Relaxed structures: In0.375Ga0.625N/In0.1875Ga0.8125N on ZnO(0001)

Each layer is strained to the substrate's lattice, and an alloy is one quasirandom cell.

A superlattice of the two layers (Ga34In14N48), relaxed in r2SCAN:
96
Lattice="6.456 0 0 -3.228 5.5911 0 0 0 32.3804" pbc="T T T"
N 1.731 0.868 0.693
N 4.749 0.867 0.705
N 0.016 3.861 0.698
N 3.24 3.719 0.902
Ga 3.236 1.829 1.448
In 0.015 1.861 1.38
Ga -1.593 4.683 1.431
Ga 1.623 4.679 1.446
N 3.236 1.846 3.431
N -1.681 4.73 3.365
N 1.716 4.723 3.392
N 0.024 1.753 3.493
Ga 3.258 3.732 4.04
Ga 1.625 0.918 4.131
Ga 4.861 0.937 4.106
In 0.005 3.74 4.129
N 3.339 3.686 6.001
N 1.618 0.92 6.116
N 4.862 1.026 6.054
N -0.071 3.681 6.217
Ga 3.249 1.875 6.697
Ga 0 1.866 6.794
Ga -1.611 4.644 6.79
In 1.66 4.659 6.842
N 3.229 1.884 8.613
N -1.546 4.602 8.739
N -0.008 1.965 8.762
N 1.537 4.604 8.941
In 1.634 0.935 9.547
Ga -0.027 3.732 9.524
In 4.811 0.968 9.609
In 3.255 3.694 9.65
N -0.033 3.834 11.541
N 1.707 0.888 11.695
N 4.718 0.897 11.737
N 3.215 3.706 11.791
Ga -1.62 4.663 12.341
Ga 1.578 4.657 12.323
In -0.008 1.888 12.383
Ga 3.206 1.855 12.446
N -1.711 4.695 14.289
N 1.676 4.689 14.278
N 3.208 1.863 14.42
N -0.015 1.766 14.49
Ga 1.598 0.89 15.038
Ga 4.825 0.887 15.026
Ga 3.21 3.756 15.019
In -0.017 3.76 15.121
N 1.604 0.791 16.96
N 4.824 0.79 16.952
N 3.215 3.831 17.027
N -0.014 3.799 17.227
In -0.015 1.794 17.829
In 3.216 1.841 17.759
Ga -1.629 4.666 17.777
Ga 1.603 4.665 17.775
N -1.54 4.728 19.743
N 1.524 4.729 19.741
N 3.221 1.752 19.889
N -0.008 1.854 19.974
Ga 1.618 0.913 20.544
Ga 4.824 0.913 20.544
In 3.22 3.748 20.521
Ga -0.007 3.76 20.465
N -0.003 3.743 22.446
N 1.616 0.923 22.503
N 4.833 0.923 22.503
N 3.225 3.73 22.635
Ga -0.003 1.876 23.107
Ga 3.225 1.853 23.171
Ga -1.6 4.66 23.16
Ga 1.594 4.659 23.161
N 0 1.882 25.072
N 3.228 1.87 25.124
N -1.604 4.657 25.095
N 1.604 4.657 25.096
Ga 1.603 0.925 25.709
Ga 4.854 0.925 25.708
Ga 0 3.739 25.745
Ga 3.228 3.753 25.734
N 1.597 0.838 27.621
N 4.867 0.838 27.62
N 0.004 3.825 27.689
N 3.232 3.849 27.697
In 3.232 1.862 28.395
Ga -1.597 4.682 28.363
Ga 1.605 4.683 28.363
In 0.003 1.871 28.485
N -1.518 4.724 30.335
N 1.533 4.726 30.335
N 3.237 1.779 30.506
N 0.007 1.873 30.636
Ga 1.656 0.908 31.138
Ga 4.816 0.908 31.145
Ga 0.009 3.794 31.109
In 3.235 3.768 31.151

A superlattice of the two layers (Ga36In12N48), relaxed in r2SCAN:
96
Lattice="6.456 0 0 -3.228 5.5911 0 0 0 32.3804" pbc="T T T"
N 0.02 1.751 0.631
N 3.232 1.852 0.733
N -1.684 4.728 0.675
N 1.713 4.719 0.701
Ga 3.256 3.735 1.347
Ga 1.608 0.928 1.39
Ga 4.872 0.946 1.361
In 0.003 3.71 1.39
N 4.876 1.041 3.321
N 3.339 3.693 3.304
N 1.611 0.933 3.39
N -0.068 3.683 3.489
Ga 3.254 1.879 3.978
Ga 0.003 1.876 4.092
Ga -1.606 4.651 4.07
In 1.655 4.673 4.124
N 3.24 1.885 5.904
N -1.537 4.603 6.031
N -0.002 1.971 6.065
N 1.545 4.607 6.232
In 1.644 0.936 6.84
Ga -0.018 3.74 6.832
In 4.819 0.967 6.914
In 3.262 3.698 6.951
N -0.017 3.838 8.867
N 1.722 0.885 8.99
N 4.733 0.893 9.047
N 3.228 3.709 9.11
In 0.011 1.88 9.689
Ga -1.606 4.671 9.666
Ga 1.594 4.662 9.664
Ga 3.217 1.846 9.752
N -1.697 4.714 11.627
N 1.696 4.702 11.646
N 3.217 1.847 11.726
N 0.01 1.748 11.794
Ga 3.241 3.726 12.336
Ga 1.613 0.906 12.409
Ga 4.841 0.924 12.375
In -0.013 3.735 12.43
N 4.845 1.022 14.33
N 3.328 3.665 14.322
N 1.609 0.912 14.398
N -0.089 3.655 14.528
Ga 3.235 1.841 15.025
Ga -0.012 1.831 15.101
Ga -1.618 4.652 15.089
In 1.638 4.665 15.119
N 3.225 1.742 16.996
N -1.541 4.707 17.039
N -0.013 1.842 17.099
N 1.52 4.705 17.226
Ga 1.618 0.921 17.739
Ga 4.82 0.938 17.79
Ga -0.027 3.718 17.769
In 3.246 3.688 17.818
N 1.609 0.934 19.735
N -0.026 3.724 19.745
N 4.821 0.947 19.766
N 3.219 3.723 19.928
Ga -0.01 1.869 20.4
Ga -1.611 4.668 20.437
Ga 1.582 4.666 20.416
Ga 3.212 1.852 20.463
N -0.007 1.875 22.369
N 3.216 1.866 22.419
N -1.614 4.661 22.383
N 1.595 4.658 22.371
Ga 1.596 0.921 23.014
Ga 4.842 0.92 23.004
Ga -0.007 3.742 23.033
Ga 3.217 3.753 23.029
N 1.593 0.832 24.931
N 4.853 0.831 24.923
N -0.004 3.826 24.988
N 3.223 3.844 25.01
In 3.225 1.855 25.719
Ga -1.602 4.679 25.682
Ga 1.594 4.68 25.682
In -0.007 1.869 25.781
N -1.514 4.721 27.671
N 1.517 4.723 27.67
N 3.232 1.761 27.844
N 0.001 1.867 27.929
Ga 1.633 0.912 28.477
Ga 4.828 0.912 28.484
Ga 0.003 3.765 28.451
In 3.229 3.762 28.46
N 1.632 0.919 30.438
N 4.839 0.918 30.449
N 0.01 3.741 30.45
N 3.236 3.719 30.586
Ga 0.011 1.844 31.061
Ga 3.232 1.841 31.139
Ga -1.607 4.676 31.126
Ga 1.627 4.671 31.14
